Relaxed structures from a DFT study of AlMe2(OiPr) adsorbed on bare α-Al2O3(0001)

They can include metastable forms and reference structures, such as a clean host or a free molecule. Learned potentials proposed many of the starting structures, and made any amorphous part.

A slab (Al57C5H13O85), relaxed in r2SCAN+rVV10 with the first 35 atoms held:
160
Lattice="12.5758 0 0 -6.2879 10.891 0 0 0 31" pbc="T T F"
Al 0.001 0 5
Al 8.085 1.556 5
Al 3.594 3.112 5
Al -0.897 4.668 5
Al 7.187 6.224 5
Al 2.696 7.78 5
Al -1.796 9.335 5
O 11.002 0.59 5.137
O 1.299 1.069 5.137
O 3.871 1.453 5.137
O 6.511 2.146 5.137
O 9.383 2.625 5.137
O -0.621 3.009 5.137
O 2.019 3.702 5.137
O 4.892 4.181 5.137
O 7.464 4.565 5.137
O -2.472 5.258 5.137
O 0.401 5.737 5.137
O 2.972 6.121 5.137
O 5.612 6.814 5.137
O -4.091 7.293 5.137
O -1.519 7.677 5.137
O 1.121 8.369 5.137
O 3.994 8.848 5.137
O 6.565 9.233 5.137
O -3.37 9.925 5.137
O -0.498 10.404 5.137
O 2.074 10.789 5.137
Al 5.391 1.038 6.002
Al 0.899 2.594 6.002
Al 8.984 4.149 6.002
Al 4.492 5.705 6.002
Al 0.001 7.261 6.002
Al -4.49 8.817 6.002
Al 3.594 10.373 6.002
Al 2.696 0.519 6.273
Al 10.779 2.077 6.284
Al 6.292 3.631 6.284
Al 1.796 5.187 6.285
Al -2.695 6.74 6.284
Al 5.391 8.297 6.285
Al 0.9 9.855 6.285
O 4.284 0.062 7.268
O 6.797 0.558 7.287
O 9.587 0.932 7.29
O -0.224 1.622 7.27
O 2.299 2.124 7.268
O 5.111 2.496 7.271
O 7.873 3.177 7.279
O 10.381 3.674 7.279
O 0.611 4.052 7.288
O 3.379 4.74 7.278
O 5.895 5.235 7.29
O 8.697 5.597 7.279
O -1.107 6.28 7.291
O 1.406 6.783 7.295
O 4.204 7.161 7.294
O 6.967 7.838 7.287
O -3.087 8.33 7.271
O -0.278 8.708 7.278
O 2.477 9.395 7.294
O 4.987 9.892 7.278
O -4.782 10.264 7.268
Al 3.597 3.123 8.145
Al -1.787 9.328 8.145
Al 6.278 10.889 8.145
Al 8.086 1.569 8.192
Al -0.91 4.662 8.193
Al 7.197 6.216 8.191
Al 2.696 7.779 8.196
Al 5.42 1.037 8.594
Al 0.884 2.622 8.594
Al 8.983 4.149 8.582
Al 4.501 5.718 8.588
Al 0.008 7.247 8.587
Al -4.506 8.79 8.593
Al 3.579 10.375 8.589
O 1.107 0.969 9.402
O 3.877 1.67 9.407
O -3.183 9.81 9.402
O 8.358 0.1 9.51
O 11.165 0.477 9.472
O 6.703 2.041 9.461
O 9.198 2.541 9.495
O -0.627 3.231 9.46
O 2.211 3.576 9.481
O 4.713 4.097 9.472
O 7.484 4.768 9.495
O -2.307 5.139 9.496
O 0.227 5.635 9.515
O 2.997 6.322 9.508
O 5.789 6.715 9.51
O 8.296 7.176 9.458
O -1.5 7.872 9.473
O 1.281 8.248 9.51
O 3.808 8.77 9.508
O 6.58 9.461 9.478
O -0.703 10.303 9.48
Al 2.693 0.516 10.175
Al 10.787 2.08 10.48
Al 6.291 3.624 10.479
Al 1.798 5.144 10.517
Al -2.703 6.744 10.476
Al 5.427 8.319 10.513
Al 0.864 9.875 10.513
Al 0.007 0.022 10.718
Al 3.61 3.103 10.717
Al -1.817 9.326 10.717
Al 8.04 1.546 10.79
Al -0.864 4.631 10.794
Al 7.201 6.268 10.789
Al 2.697 7.78 10.78
O 9.591 1.139 11.627
O -0.365 1.542 11.56
O 2.493 1.935 11.589
O 5.112 2.664 11.563
O 7.674 3.081 11.642
O -2.013 3.549 11.643
O 3.209 4.601 11.64
O 6.075 5.129 11.628
O 8.713 5.817 11.645
O -1.29 6.18 11.631
O 1.582 6.654 11.646
O 4.229 7.378 11.646
O -2.954 8.243 11.551
O -0.316 8.928 11.638
O 2.28 9.31 11.645
O 5.198 9.813 11.638
O -4.698 10.534 11.565
O -2.266 10.885 11.585
O 6.874 0.469 11.658
Al 8.983 4.148 11.677
O 0.652 4.159 11.66
Al 4.491 5.707 11.706
Al 0.003 7.263 11.69
O 6.848 7.814 11.657
Al 3.599 10.371 11.708
Al 5.329 1.065 12.134
Al -4.446 8.858 12.14
Al 0.908 2.525 12.157
Al 2.702 0.538 12.858
O -3.954 9.746 13.693
H -2.131 7.719 13.956
C 4.428 1.246 14.069
C 1.186 1.66 14.075
H 5.527 1.149 14.226
H 0.433 0.901 14.296
H 4.226 2.29 14.316
H 0.664 2.619 14.282
H -1.391 9.279 14.315
H 8.042 7.271 14.519
C -2.089 8.529 14.689
H 4.092 0.62 14.902
H 1.911 1.68 14.894
C -3.477 9.111 14.895
C -4.484 8.048 15.291
H 7.098 8.479 15.414
H -1.707 8.135 15.633
H -3.448 9.886 15.67
H -4.189 7.567 16.225

A slab (Al57C5H13O85), relaxed in r2SCAN+rVV10 with the first 35 atoms held:
160
Lattice="12.5758 0 0 -6.2879 10.891 0 0 0 31" pbc="T T F"
Al 0.001 0 5
Al 8.085 1.556 5
Al 3.594 3.112 5
Al -0.897 4.668 5
Al 7.187 6.224 5
Al 2.696 7.78 5
Al -1.796 9.335 5
O 11.002 0.59 5.137
O 1.299 1.069 5.137
O 3.871 1.453 5.137
O 6.511 2.146 5.137
O 9.383 2.625 5.137
O -0.621 3.009 5.137
O 2.019 3.702 5.137
O 4.892 4.181 5.137
O 7.464 4.565 5.137
O -2.472 5.258 5.137
O 0.401 5.737 5.137
O 2.972 6.121 5.137
O 5.612 6.814 5.137
O -4.091 7.293 5.137
O -1.519 7.677 5.137
O 1.121 8.369 5.137
O 3.994 8.848 5.137
O 6.565 9.233 5.137
O -3.37 9.925 5.137
O -0.498 10.404 5.137
O 2.074 10.789 5.137
Al 5.391 1.038 6.002
Al 0.899 2.594 6.002
Al 8.984 4.149 6.002
Al 4.492 5.705 6.002
Al 0.001 7.261 6.002
Al -4.49 8.817 6.002
Al 3.594 10.373 6.002
Al 2.695 0.517 6.274
Al 10.779 2.076 6.286
Al 6.292 3.631 6.282
Al 1.795 5.189 6.284
Al -2.695 6.741 6.284
Al 5.391 8.297 6.285
Al 0.9 9.855 6.285
O 4.283 0.062 7.269
O 6.798 0.559 7.287
O 9.591 0.932 7.291
O -0.221 1.62 7.279
O 2.297 2.122 7.271
O 5.111 2.497 7.269
O 7.874 3.175 7.278
O 10.383 3.673 7.28
O 0.61 4.051 7.286
O 3.377 4.74 7.276
O 5.894 5.234 7.285
O 8.697 5.595 7.276
O -1.109 6.282 7.288
O 1.405 6.784 7.293
O 4.201 7.162 7.292
O 6.965 7.84 7.287
O -3.088 8.331 7.27
O -0.279 8.71 7.278
O 2.478 9.397 7.293
O 4.988 9.892 7.282
O -4.784 10.266 7.272
Al 3.596 3.124 8.138
Al -1.788 9.327 8.148
Al 8.088 1.568 8.19
Al -0.908 4.665 8.188
Al 7.196 6.215 8.187
Al 2.693 7.783 8.193
Al 6.278 10.885 8.159
Al 5.421 1.038 8.592
Al 0.886 2.618 8.593
Al 8.985 4.15 8.582
Al 4.498 5.721 8.583
Al 0.003 7.252 8.589
Al -4.506 8.786 8.6
Al 3.583 10.376 8.591
O 1.114 0.965 9.43
O 3.875 1.676 9.402
O 8.296 7.169 9.448
O -3.186 9.811 9.401
O 8.36 0.102 9.508
O 11.172 0.474 9.483
O 6.706 2.041 9.458
O 9.201 2.541 9.494
O -0.621 3.227 9.467
O 2.207 3.583 9.476
O 4.712 4.098 9.464
O 7.481 4.764 9.489
O -2.306 5.14 9.494
O 0.223 5.634 9.502
O 2.991 6.325 9.503
O 5.782 6.708 9.5
O -1.504 7.879 9.471
O 1.281 8.254 9.504
O 3.809 8.771 9.508
O 6.588 9.466 9.491
O -0.708 10.308 9.484
Al 2.709 0.509 10.167
Al 10.789 2.075 10.478
Al 6.293 3.621 10.47
Al 1.794 5.162 10.503
Al -2.712 6.759 10.483
Al 5.428 8.313 10.517
Al 0.859 9.877 10.511
Al 3.618 3.118 10.701
Al -1.833 9.33 10.729
Al 0.028 0 10.752
Al 8.047 1.547 10.786
Al -0.879 4.649 10.779
Al 7.197 6.262 10.78
Al 2.69 7.786 10.777
O 5.111 2.659 11.55
O 4.01 0.02 11.575
O 9.596 1.139 11.627
O -0.364 1.531 11.581
O 2.474 1.97 11.571
O 7.677 3.082 11.64
O -2.007 3.549 11.64
O 3.205 4.608 11.633
O 6.069 5.119 11.623
O 8.709 5.814 11.638
O -1.296 6.189 11.626
O 1.568 6.664 11.639
O 4.217 7.378 11.643
O 6.832 7.796 11.626
O -2.969 8.255 11.551
O -0.324 8.939 11.641
O 2.275 9.314 11.643
O 5.196 9.807 11.649
O 6.887 0.471 11.658
Al 8.988 4.149 11.682
O 0.64 4.193 11.656
Al 4.491 5.711 11.703
Al -0.01 7.276 11.723
Al 3.598 10.369 11.703
O -4.684 10.511 11.662
Al 5.35 1.064 12.145
Al 0.889 2.562 12.092
Al -4.466 8.784 12.259
Al 2.688 0.63 12.817
O 4.32 1.044 13.697
H 6.067 3.088 13.828
C 1.261 1.561 14.066
H 0.832 2.591 14.132
H 0.404 0.906 14.232
C -4.167 9.193 14.187
H -3.386 9.918 14.479
H -3.769 8.264 14.614
H 6.715 1.67 14.688
C 5.969 2.472 14.725
C 4.577 1.883 14.85
H 3.841 2.696 14.834
H -5.064 9.459 14.752
H 1.843 1.59 14.992
H 6.196 3.095 15.592
H 5.147 0.242 16.113
C 4.417 1.054 16.109
H 3.422 0.613 16.181
H 4.58 1.673 16.993

A slab (Al57C5H13O85), relaxed in r2SCAN+rVV10 with the first 35 atoms held:
160
Lattice="12.5758 0 0 -6.2879 10.891 0 0 0 31" pbc="T T F"
Al 0.001 0 5
Al 8.085 1.556 5
Al 3.594 3.112 5
Al -0.897 4.668 5
Al 7.187 6.224 5
Al 2.696 7.78 5
Al -1.796 9.335 5
O 11.002 0.59 5.137
O 1.299 1.069 5.137
O 3.871 1.453 5.137
O 6.511 2.146 5.137
O 9.383 2.625 5.137
O -0.621 3.009 5.137
O 2.019 3.702 5.137
O 4.892 4.181 5.137
O 7.464 4.565 5.137
O -2.472 5.258 5.137
O 0.401 5.737 5.137
O 2.972 6.121 5.137
O 5.612 6.814 5.137
O -4.091 7.293 5.137
O -1.519 7.677 5.137
O 1.121 8.369 5.137
O 3.994 8.848 5.137
O 6.565 9.233 5.137
O -3.37 9.925 5.137
O -0.498 10.404 5.137
O 2.074 10.789 5.137
Al 5.391 1.038 6.002
Al 0.899 2.594 6.002
Al 8.984 4.149 6.002
Al 4.492 5.705 6.002
Al 0.001 7.261 6.002
Al -4.49 8.817 6.002
Al 3.594 10.373 6.002
Al 2.696 0.519 6.29
Al 10.78 2.069 6.277
Al 6.288 3.63 6.29
Al 1.803 5.19 6.277
Al -2.698 6.746 6.278
Al 5.39 8.298 6.284
Al 0.898 9.854 6.29
O 4.276 0.062 7.301
O 6.791 0.561 7.299
O 9.594 0.935 7.284
O -0.211 1.613 7.276
O 2.306 2.118 7.291
O 5.102 2.489 7.3
O 7.868 3.169 7.292
O 10.376 3.669 7.256
O 0.622 4.04 7.252
O 3.38 4.73 7.284
O 5.888 5.227 7.28
O 8.689 5.601 7.28
O -1.117 6.295 7.253
O 1.405 6.79 7.274
O 4.205 7.16 7.28
O 6.971 7.839 7.282
O -3.09 8.34 7.286
O -0.292 8.717 7.291
O 2.486 9.405 7.277
O 5 9.895 7.28
O -4.774 10.262 7.279
Al -0.893 4.67 8.052
Al 8.092 1.553 8.193
Al 3.591 3.121 8.196
Al 7.179 6.221 8.177
Al 2.696 7.787 8.176
Al -1.802 9.329 8.199
Al -6.279 10.886 8.174
Al 5.388 1.036 8.6
Al 0.911 2.576 8.605
Al 8.964 4.151 8.599
Al 4.491 5.706 8.581
Al 0.012 7.283 8.607
Al -4.489 8.815 8.58
Al 3.593 10.37 8.578
O -0.637 3.217 9.404
O -2.293 5.168 9.421
O 0.227 5.622 9.395
O 8.391 0.109 9.509
O 11.174 0.471 9.471
O 1.124 0.948 9.457
O 3.873 1.661 9.517
O 6.688 2.038 9.514
O 9.216 2.541 9.489
O 2.177 3.601 9.489
O 4.694 4.099 9.508
O 7.453 4.776 9.468
O 2.989 6.328 9.471
O 5.779 6.698 9.483
O 8.301 7.201 9.484
O -1.513 7.863 9.486
O 1.317 8.28 9.45
O 3.814 8.766 9.486
O 6.585 9.431 9.487
O -3.206 9.791 9.516
O -0.683 10.305 9.513
Al 10.81 2.066 10.439
Al 2.678 0.531 10.515
Al 6.297 3.638 10.505
Al -0.888 4.679 10.49
Al 1.782 5.215 10.456
Al -2.696 6.728 10.463
Al 5.388 8.298 10.486
Al 0.891 9.822 10.517
Al 0.019 0.02 10.754
Al 8.101 1.582 10.786
Al 3.547 3.11 10.795
Al 7.191 6.205 10.757
Al 2.665 7.779 10.758
Al -1.766 9.297 10.8
O 1.522 6.673 11.549
O 6.974 0.452 11.643
O 9.637 1.177 11.638
O -0.369 1.565 11.553
O 5.102 2.7 11.642
O -1.947 3.64 11.634
O 0.497 4.277 11.626
O 3.145 4.644 11.645
O 6.059 5.117 11.64
O 8.726 5.778 11.584
O 4.2 7.364 11.617
O 6.793 7.737 11.62
O -2.897 8.18 11.649
O 2.3 9.305 11.641
O 5.178 9.8 11.621
O -4.768 10.472 11.647
O -2.197 10.846 11.646
Al 5.389 1.035 11.733
O 2.398 2.037 11.669
O 7.743 3.116 11.666
Al 4.471 5.701 11.705
O -1.239 6.066 11.665
Al -4.475 8.805 11.673
O -0.263 8.834 11.65
Al 3.596 10.388 11.679
Al 9.019 4.178 12.078
Al 0.849 2.618 12.159
Al 0.029 7.22 12.238
Al -0.935 4.632 12.958
O 0.101 3.249 13.744
H 11.683 0.698 13.991
H 8.998 4.157 14.107
C -2.631 4.754 14.138
C 0.036 6.625 14.174
H -2.959 5.786 14.271
H 10.45 1.904 14.35
H 1.526 1.132 14.526
H 0.96 7.13 14.488
H 0.242 5.609 14.558
C 11.363 1.44 14.726
H -0.778 7.023 14.784
C -0.115 2.467 14.939
H -2.269 4.393 15.107
C 1.205 1.822 15.314
H 1.981 2.575 15.453
H 11.139 0.934 15.667
H -0.411 3.173 15.724
H 1.104 1.247 16.236

A slab (Al57C5H13O85), relaxed in r2SCAN+rVV10 with the first 35 atoms held:
160
Lattice="12.5758 0 0 -6.2879 10.891 0 0 0 31" pbc="T T F"
Al 0.001 0 5
Al 8.085 1.556 5
Al 3.594 3.112 5
Al -0.897 4.668 5
Al 7.187 6.224 5
Al 2.696 7.78 5
Al -1.796 9.335 5
O 11.002 0.59 5.137
O 1.299 1.069 5.137
O 3.871 1.453 5.137
O 6.511 2.146 5.137
O 9.383 2.625 5.137
O -0.621 3.009 5.137
O 2.019 3.702 5.137
O 4.892 4.181 5.137
O 7.464 4.565 5.137
O -2.472 5.258 5.137
O 0.401 5.737 5.137
O 2.972 6.121 5.137
O 5.612 6.814 5.137
O -4.091 7.293 5.137
O -1.519 7.677 5.137
O 1.121 8.369 5.137
O 3.994 8.848 5.137
O 6.565 9.233 5.137
O -3.37 9.925 5.137
O -0.498 10.404 5.137
O 2.074 10.789 5.137
Al 5.391 1.038 6.002
Al 0.899 2.594 6.002
Al 8.984 4.149 6.002
Al 4.492 5.705 6.002
Al 0.001 7.261 6.002
Al -4.49 8.817 6.002
Al 3.594 10.373 6.002
Al 2.692 0.512 6.281
Al 10.781 2.073 6.286
Al 6.296 3.627 6.282
Al 1.789 5.191 6.277
Al -2.692 6.744 6.285
Al 5.394 8.303 6.287
Al 0.898 9.856 6.287
O 4.279 0.072 7.28
O 6.793 0.574 7.285
O 9.596 0.935 7.288
O -0.219 1.615 7.284
O 2.294 2.103 7.267
O 5.104 2.515 7.296
O 7.872 3.174 7.284
O 10.385 3.668 7.275
O 0.614 4.04 7.268
O 3.392 4.724 7.283
O 5.895 5.231 7.293
O 8.7 5.598 7.277
O -1.111 6.289 7.266
O 1.422 6.788 7.289
O 4.198 7.156 7.288
O 6.957 7.824 7.298
O -3.1 8.342 7.274
O -0.28 8.719 7.284
O 2.477 9.409 7.281
O 4.994 9.895 7.285
O -4.786 10.258 7.274
Al 8.094 1.561 8.189
Al 3.564 3.082 8.15
Al -0.902 4.667 8.156
Al 7.217 6.208 8.197
Al 2.693 7.82 8.193
Al -1.806 9.34 8.177
Al 6.292 10.881 8.187
Al 4.501 5.712 8.496
Al 5.407 1.041 8.594
Al 0.877 2.567 8.603
Al 8.997 4.143 8.595
Al -0.014 7.285 8.608
Al -4.498 8.814 8.595
Al 3.601 10.386 8.602
O 2.216 3.591 9.415
O 0.219 5.63 9.401
O -1.538 7.906 9.431
O 8.375 0.102 9.496
O 11.186 0.489 9.495
O 1.115 0.947 9.451
O 3.893 1.694 9.456
O 6.693 2.05 9.494
O 9.216 2.531 9.493
O -0.598 3.238 9.482
O 7.489 4.772 9.478
O -2.289 5.146 9.461
O 3.016 6.285 9.511
O 5.713 6.659 9.546
O 8.285 7.19 9.485
O 1.325 8.22 9.499
O 3.799 8.762 9.48
O 6.568 9.431 9.49
O -3.205 9.822 9.475
O -0.674 10.318 9.474
O 4.693 4.206 9.607
Al 1.748 5.165 10.244
Al 2.682 0.519 10.47
Al 10.824 2.093 10.507
Al 6.338 3.626 10.539
Al -2.646 6.749 10.48
Al 5.37 8.323 10.517
Al 0.888 9.828 10.507
Al -0.876 4.703 10.743
Al 0.012 0.034 10.779
Al 8.111 1.547 10.77
Al 3.576 3.073 10.758
Al 7.229 6.219 10.808
Al 2.645 7.762 10.832
Al -1.771 9.319 10.758
Al 4.551 5.692 11.144
O -1.236 6.231 11.537
O 6.978 0.449 11.638
O 9.632 1.145 11.641
O -0.347 1.568 11.641
O 2.427 2.005 11.551
O 5.106 2.683 11.626
O -1.965 3.583 11.645
O 0.71 4.28 11.581
O 3.173 4.664 11.628
O 6.092 5.107 11.622
O 8.751 5.804 11.637
O 4.198 7.322 11.58
O 6.794 7.755 11.624
O -2.91 8.23 11.62
O -0.259 8.878 11.579
O 5.172 9.803 11.644
O -4.764 10.48 11.641
O -2.192 10.863 11.608
O 7.73 3.073 11.651
O 1.518 6.584 11.709
O 2.295 9.296 11.666
Al 5.4 1.026 11.795
Al 9.027 4.149 11.809
Al -4.483 8.821 11.771
Al 3.592 10.373 11.797
Al 0.926 2.595 12.162
Al -0.088 7.303 12.31
Al 1.926 5.112 12.915
O 1.374 3.421 13.701
H 3.161 1.36 14.018
H 3.083 6.969 14.212
H 3.926 2.936 14.305
C -0.214 7.173 14.257
C 2.817 5.935 14.445
H -1.204 7.573 14.514
H 0.739 0.996 14.643
C 3.228 2.202 14.713
H 3.756 5.412 14.661
H -0.193 6.157 14.665
H 0.529 7.754 14.807
C 1.855 2.82 14.923
C 0.829 1.802 15.38
H 2.237 5.949 15.37
H -0.149 2.268 15.507
H 3.621 1.841 15.666
H 1.927 3.631 15.652
H 1.128 1.353 16.328

A slab (Al57C5H13O85), relaxed in r2SCAN+rVV10 with the first 35 atoms held:
160
Lattice="12.5758 0 0 -6.2879 10.891 0 0 0 31" pbc="T T F"
Al 0.001 0 5
Al 8.085 1.556 5
Al 3.594 3.112 5
Al -0.897 4.668 5
Al 7.187 6.224 5
Al 2.696 7.78 5
Al -1.796 9.335 5
O 11.002 0.59 5.137
O 1.299 1.069 5.137
O 3.871 1.453 5.137
O 6.511 2.146 5.137
O 9.383 2.625 5.137
O -0.621 3.009 5.137
O 2.019 3.702 5.137
O 4.892 4.181 5.137
O 7.464 4.565 5.137
O -2.472 5.258 5.137
O 0.401 5.737 5.137
O 2.972 6.121 5.137
O 5.612 6.814 5.137
O -4.091 7.293 5.137
O -1.519 7.677 5.137
O 1.121 8.369 5.137
O 3.994 8.848 5.137
O 6.565 9.233 5.137
O -3.37 9.925 5.137
O -0.498 10.404 5.137
O 2.074 10.789 5.137
Al 5.391 1.038 6.002
Al 0.899 2.594 6.002
Al 8.984 4.149 6.002
Al 4.492 5.705 6.002
Al 0.001 7.261 6.002
Al -4.49 8.817 6.002
Al 3.594 10.373 6.002
Al 2.698 0.519 6.274
Al 10.778 2.077 6.282
Al 6.291 3.631 6.284
Al 1.796 5.187 6.285
Al -2.695 6.741 6.286
Al 5.39 8.295 6.284
Al 0.9 9.855 6.285
O 4.282 0.059 7.272
O 6.797 0.556 7.287
O 9.589 0.932 7.286
O -0.224 1.622 7.269
O 2.297 2.122 7.268
O 5.11 2.496 7.269
O 7.875 3.178 7.277
O 10.382 3.675 7.278
O 0.61 4.052 7.287
O 3.378 4.738 7.278
O 5.895 5.234 7.288
O 8.696 5.6 7.28
O -1.11 6.284 7.291
O 1.404 6.782 7.293
O 4.204 7.159 7.293
O 6.968 7.838 7.286
O -3.088 8.334 7.279
O -0.28 8.709 7.282
O 2.478 9.393 7.292
O 4.987 9.89 7.276
O -4.78 10.263 7.271
Al 3.597 3.123 8.147
Al 6.277 10.888 8.138
Al 8.089 1.568 8.188
Al -0.909 4.665 8.19
Al 7.195 6.217 8.188
Al 2.694 7.776 8.193
Al -1.785 9.329 8.159
Al 5.425 1.039 8.599
Al 0.883 2.62 8.592
Al 8.982 4.15 8.583
Al 4.499 5.712 8.589
Al 0.004 7.251 8.591
Al -4.505 8.793 8.593
Al 3.578 10.37 8.584
O 1.104 0.961 9.402
O 3.878 1.67 9.399
O 6.713 2.044 9.449
O -3.187 9.816 9.429
O 8.367 0.097 9.501
O 11.164 0.476 9.464
O 9.203 2.541 9.491
O -0.628 3.231 9.458
O 2.207 3.568 9.483
O 4.71 4.093 9.471
O 7.482 4.768 9.494
O -2.308 5.142 9.495
O 0.225 5.634 9.508
O 2.992 6.317 9.504
O 5.79 6.712 9.503
O 8.297 7.184 9.467
O -1.504 7.882 9.483
O 1.28 8.248 9.509
O 3.807 8.763 9.503
O 6.575 9.455 9.476
O -0.711 10.307 9.491
Al 2.698 0.535 10.165
Al 10.786 2.084 10.473
Al 6.284 3.607 10.484
Al 1.798 5.142 10.51
Al -2.698 6.75 10.478
Al 5.414 8.308 10.502
Al 0.867 9.88 10.517
Al 12.56 0.019 10.701
Al 3.618 3.083 10.726
Al 8.046 1.546 10.781
Al -0.871 4.64 10.786
Al 7.194 6.249 10.78
Al 2.693 7.772 10.777
Al -1.809 9.358 10.751
O -0.365 1.544 11.549
O 6.899 0.464 11.629
O 9.6 1.14 11.624
O 2.472 1.904 11.568
O 5.115 2.637 11.551
O 7.679 3.079 11.638
O -2.012 3.553 11.645
O 3.201 4.584 11.641
O 6.069 5.119 11.626
O 8.711 5.821 11.641
O -1.291 6.185 11.627
O 1.578 6.649 11.643
O 4.225 7.361 11.639
O -2.939 8.253 11.582
O -0.31 8.931 11.649
O 2.282 9.299 11.644
O 5.187 9.806 11.63
O -4.738 10.492 11.572
O 4.02 0.022 11.658
O 0.643 4.175 11.656
Al 8.983 4.152 11.686
Al 4.484 5.689 11.721
Al 0.003 7.267 11.704
O 6.83 7.793 11.658
Al 3.589 10.368 11.707
Al 0.9 2.546 12.135
Al -4.457 8.825 12.094
Al 5.401 1.075 12.258
Al 2.606 0.457 12.816
O 1.433 1.669 13.688
H 11.356 1.055 13.948
H -4.459 8.775 14.145
C -3.773 9.654 14.07
C 4.886 1.129 14.187
H -2.78 9.235 14.239
H 6.069 10.547 14.343
H 3.861 1.406 14.497
H -0.462 3.381 14.482
H 5.469 1.959 14.604
C 12.037 0.638 14.694
H 5.142 0.229 14.751
C 0.64 1.574 14.893
H -4.084 10.158 14.992
C 0.195 2.976 15.261
H 1.052 3.641 15.373
H 11.499 0.512 15.636
H 1.304 1.186 15.674
H -0.369 2.968 16.195

A slab (Al57C5H13O85), relaxed in r2SCAN+rVV10 with the first 35 atoms held:
160
Lattice="12.5758 0 0 -6.2879 10.891 0 0 0 31" pbc="T T F"
Al 0.001 0 5
Al 8.085 1.556 5
Al 3.594 3.112 5
Al -0.897 4.668 5
Al 7.187 6.224 5
Al 2.696 7.78 5
Al -1.796 9.335 5
O 11.002 0.59 5.137
O 1.299 1.069 5.137
O 3.871 1.453 5.137
O 6.511 2.146 5.137
O 9.383 2.625 5.137
O -0.621 3.009 5.137
O 2.019 3.702 5.137
O 4.892 4.181 5.137
O 7.464 4.565 5.137
O -2.472 5.258 5.137
O 0.401 5.737 5.137
O 2.972 6.121 5.137
O 5.612 6.814 5.137
O -4.091 7.293 5.137
O -1.519 7.677 5.137
O 1.121 8.369 5.137
O 3.994 8.848 5.137
O 6.565 9.233 5.137
O -3.37 9.925 5.137
O -0.498 10.404 5.137
O 2.074 10.789 5.137
Al 5.391 1.038 6.002
Al 0.899 2.594 6.002
Al 8.984 4.149 6.002
Al 4.492 5.705 6.002
Al 0.001 7.261 6.002
Al -4.49 8.817 6.002
Al 3.594 10.373 6.002
Al 2.697 0.518 6.286
Al 10.779 2.075 6.285
Al 6.288 3.627 6.281
Al 1.797 5.185 6.284
Al -2.691 6.744 6.283
Al 5.39 8.301 6.275
Al 0.898 9.856 6.284
O 4.279 0.065 7.279
O 6.787 0.565 7.275
O 9.598 0.939 7.287
O -0.216 1.626 7.284
O 2.3 2.12 7.289
O 5.102 2.487 7.278
O 7.873 3.172 7.284
O 10.392 3.674 7.29
O 0.612 4.048 7.292
O 3.374 4.725 7.287
O 5.895 5.218 7.268
O 8.705 5.596 7.275
O -1.113 6.285 7.291
O 1.397 6.779 7.278
O 4.201 7.151 7.27
O 6.975 7.843 7.273
O -3.084 8.339 7.284
O -0.29 8.713 7.288
O 2.473 9.4 7.271
O 4.995 9.902 7.276
O -4.775 10.272 7.283
Al 7.197 6.214 8.136
Al 2.685 7.777 8.147
Al 0 0.014 8.17
Al 8.076 1.555 8.183
Al 3.602 3.101 8.188
Al -0.895 4.67 8.191
Al -1.794 9.346 8.187
Al 5.392 1.036 8.582
Al 0.904 2.6 8.588
Al 8.995 4.139 8.586
Al 4.476 5.676 8.586
Al -0.008 7.266 8.588
Al -4.463 8.818 8.597
Al 3.576 10.401 8.603
O 8.347 0.123 9.444
O 5.801 6.687 9.402
O 3.809 8.745 9.409
O 6.559 9.447 9.438
O 11.191 0.445 9.504
O 1.109 0.984 9.483
O 3.887 1.656 9.491
O 6.673 2.034 9.488
O 9.208 2.531 9.489
O -0.596 3.207 9.51
O 2.196 3.6 9.505
O 4.705 4.069 9.465
O 7.478 4.765 9.466
O -2.3 5.143 9.498
O 0.222 5.657 9.5
O 2.995 6.349 9.485
O 8.291 7.186 9.468
O -1.516 7.884 9.499
O 1.293 8.258 9.471
O -3.179 9.819 9.46
O -0.681 10.321 9.494
Al 5.385 8.279 10.158
Al 2.684 0.506 10.472
Al 10.771 2.036 10.514
Al 6.282 3.632 10.474
Al 1.828 5.21 10.501
Al -2.71 6.763 10.503
Al 0.925 9.866 10.486
Al 7.194 6.203 10.699
Al 2.705 7.823 10.726
Al 8.113 1.535 10.77
Al 3.602 3.138 10.78
Al -0.893 4.672 10.775
Al -1.82 9.332 10.778
Al 6.264 10.855 10.78
O 6.764 7.773 11.537
O 6.974 0.449 11.636
O 9.621 1.091 11.608
O 2.475 2.009 11.627
O 5.117 2.708 11.639
O 7.689 3.082 11.616
O -2.008 3.555 11.643
O 0.64 4.266 11.636
O 6.051 5.147 11.579
O 8.685 5.814 11.631
O -1.295 6.205 11.638
O 1.619 6.705 11.641
O 4.299 7.396 11.571
O -2.971 8.245 11.649
O -0.276 8.924 11.625
O 2.353 9.339 11.556
O -4.771 10.437 11.565
O -2.206 10.863 11.638
Al 5.393 1.04 11.687
O -0.396 1.49 11.655
Al 0.891 2.591 11.685
Al 8.989 4.149 11.736
O 3.242 4.683 11.653
Al 0.02 7.267 11.732
O 5.145 9.693 11.755
Al 4.527 5.719 12.079
Al -4.497 8.847 12.142
Al 3.522 10.402 12.3
Al 5.525 8.189 12.799
O 7.071 8.815 13.695
H -3.508 10.615 13.823
H 4.367 5.756 14.088
C 5.09 6.609 14.092
C 3.565 10.187 14.261
H -5.911 10.714 14.383
H 6.023 6.179 14.459
H 2.563 10.465 14.611
H 3.711 9.174 14.659
C -5.333 9.84 14.708
C -3.862 10.204 14.773
H 4.274 10.843 14.774
H 4.64 7.171 14.918
H -3.267 9.324 15.034
H 2.593 0.074 15.538
H 5.657 9.082 15.97
C 6.718 9.323 16.03
H 7.27 8.43 16.33
H -5.735 10.083 16.804

The free adsorbate (AlC5H13O), relaxed in r2SCAN+rVV10:
20
AlC5H13O
Al -0.314 1.405 -0.267
C -1.698 2.421 -1.171
H -2.187 3.125 -0.489
H -2.472 1.778 -1.593
H -1.287 3.026 -1.984
C 1.261 2.168 0.59
H 1.287 3.258 0.532
H 2.184 1.796 0.134
H 1.315 1.896 1.649
C 0.891 -2.133 -0.801
C 0.284 -1.309 0.322
C -0.576 -2.158 1.243
O -0.515 -0.281 -0.234
H 1.512 -2.939 -0.404
H 1.509 -1.507 -1.446
H 0.096 -2.571 -1.408
H 1.102 -0.868 0.914
H -1.002 -1.547 2.041
H -1.398 -2.6 0.676
H 0.009 -2.96 1.696
